Relaxed surfaces of InGa3As4 (I-42m)

Miller indices refer to the conventional cell with roughly a = 5.8 Å, c = 11.6 Å. A slab's termination, or an adsorbate's site, needn't be the most stable one. Unless it was free, the lattice is the bulk crystal's, which may come from another functional.

A (102) slab with H added as an adsorbate (16 As, 12 Ga, 1 H and 4 In atoms), relaxed in RPBE with the first 16 atoms held:
33
Lattice="5.921 0 0 0 16.7301 0 0 0 20.7919" pbc="T T F"
As 1.314 6.294 5.667
As 1.625 2.241 5.778
As 1.5 10.434 5.817
As 1.544 14.488 5.761
In 0.285 0.018 6.429
Ga 0.274 4.195 6.52
Ga 0.266 8.389 6.509
Ga 0.273 12.489 6.535
In 2.809 6.277 7.924
Ga 2.802 14.618 7.942
Ga 2.793 2.091 8.013
Ga 2.825 10.458 7.966
As 4.253 12.546 8.085
As 4.362 4.092 8.199
As 4.369 8.457 8.177
As 4.217 16.713 8.198
As 1.251 2.085 10.098
As 1.395 10.404 10.124
As 1.403 14.722 10.105
As 1.268 6.215 10.216
Ga 5.86 8.351 10.24
Ga 5.724 4.151 10.349
Ga 5.747 16.718 10.27
In 5.723 12.572 10.376
Ga 3.205 14.663 11.813
In 3.197 2.008 11.909
Ga 3.084 6.06 11.867
Ga 3.068 10.673 11.893
As 4.135 8.379 12.129
As 4.607 16.569 12.528
As 4.529 4.235 12.603
As 4.294 12.603 12.723
H 5.023 8.344 13.376

A (102) slab with H added as an adsorbate (16 As, 12 Ga, 1 H and 4 In atoms, net moment 1 μB), relaxed in RPBE with the first 16 atoms held:
33
Lattice="5.921 0 0 0 16.7301 0 0 0 20.7919" pbc="T T F"
As 1.314 6.294 5.667
As 1.625 2.241 5.778
As 1.5 10.434 5.817
As 1.544 14.488 5.761
In 0.285 0.018 6.429
Ga 0.274 4.195 6.52
Ga 0.266 8.389 6.509
Ga 0.273 12.489 6.535
In 2.809 6.277 7.924
Ga 2.802 14.618 7.942
Ga 2.793 2.091 8.013
Ga 2.825 10.458 7.966
As 4.253 12.546 8.085
As 4.362 4.092 8.199
As 4.369 8.457 8.177
As 4.217 16.713 8.198
As 1.422 10.358 10.121
As 1.422 14.744 10.102
As 1.342 2.067 10.158
As 1.27 6.275 10.199
Ga 5.728 0.043 10.274
Ga 5.833 4.12 10.268
Ga 5.787 8.373 10.304
In 5.799 12.554 10.356
Ga 3.199 6.486 11.715
Ga 3.289 14.557 11.746
Ga 3.231 10.443 11.791
As 4.175 4.237 12.174
In 2.779 1.706 12.52
As 4.489 8.417 12.49
As 4.675 16.445 12.526
As 4.316 12.484 12.631
H 5.133 4.579 13.318

A (102) slab with OH added as an adsorbate (16 As, 12 Ga, 1 H, 4 In and 1 O atoms, net moment 0.3 μB), relaxed in RPBE with the first 16 atoms held:
34
Lattice="5.921 0 0 0 16.7301 0 0 0 20.7919" pbc="T T F"
As 1.314 6.294 5.667
As 1.625 2.241 5.778
As 1.5 10.434 5.817
As 1.544 14.488 5.761
In 0.285 0.018 6.429
Ga 0.274 4.195 6.52
Ga 0.266 8.389 6.509
Ga 0.273 12.489 6.535
In 2.809 6.277 7.924
Ga 2.802 14.618 7.942
Ga 2.793 2.091 8.013
Ga 2.825 10.458 7.966
As 4.253 12.546 8.085
As 4.362 4.092 8.199
As 4.369 8.457 8.177
As 4.217 16.713 8.198
As 1.268 2.116 10.09
As 1.423 10.334 10.111
As 1.411 14.719 10.084
As 1.367 6.262 10.218
Ga 5.747 0.006 10.28
Ga 5.772 8.296 10.327
Ga 5.732 4.247 10.364
In 5.777 12.517 10.363
Ga 3.256 10.405 11.771
Ga 3.246 14.614 11.753
In 3.254 2.095 11.876
Ga 2.913 6.2 12.254
As 4.448 8.357 12.427
As 4.59 16.567 12.506
As 4.572 4.292 12.555
As 4.295 12.521 12.618
O 1.937 6.174 13.823
H 1.124 6.703 13.773

A (102) slab (16 As, 12 Ga and 4 In atoms), relaxed in RPBE with the first 16 atoms held:
32
Lattice="5.921 0 0 0 16.7301 0 0 0 20.7919" pbc="T T F"
As 1.314 6.294 5.667
As 1.625 2.241 5.778
As 1.5 10.434 5.817
As 1.544 14.488 5.761
In 0.285 0.018 6.429
Ga 0.274 4.195 6.52
Ga 0.266 8.389 6.509
Ga 0.273 12.489 6.535
In 2.809 6.277 7.924
Ga 2.802 14.618 7.942
Ga 2.793 2.091 8.013
Ga 2.825 10.458 7.966
As 4.253 12.546 8.085
As 4.362 4.092 8.199
As 4.369 8.457 8.177
As 4.217 16.713 8.198
As 1.252 2.098 10.089
As 1.409 10.356 10.114
As 1.405 14.719 10.094
As 1.296 6.266 10.21
Ga 5.763 4.197 10.348
Ga 5.792 8.352 10.319
Ga 5.758 16.721 10.272
In 5.771 12.536 10.369
Ga 3.241 6.322 11.76
Ga 3.227 10.425 11.78
Ga 3.238 14.611 11.771
In 3.244 2.059 11.853
As 4.503 4.316 12.529
As 4.463 8.382 12.464
As 4.588 16.57 12.503
As 4.269 12.515 12.629
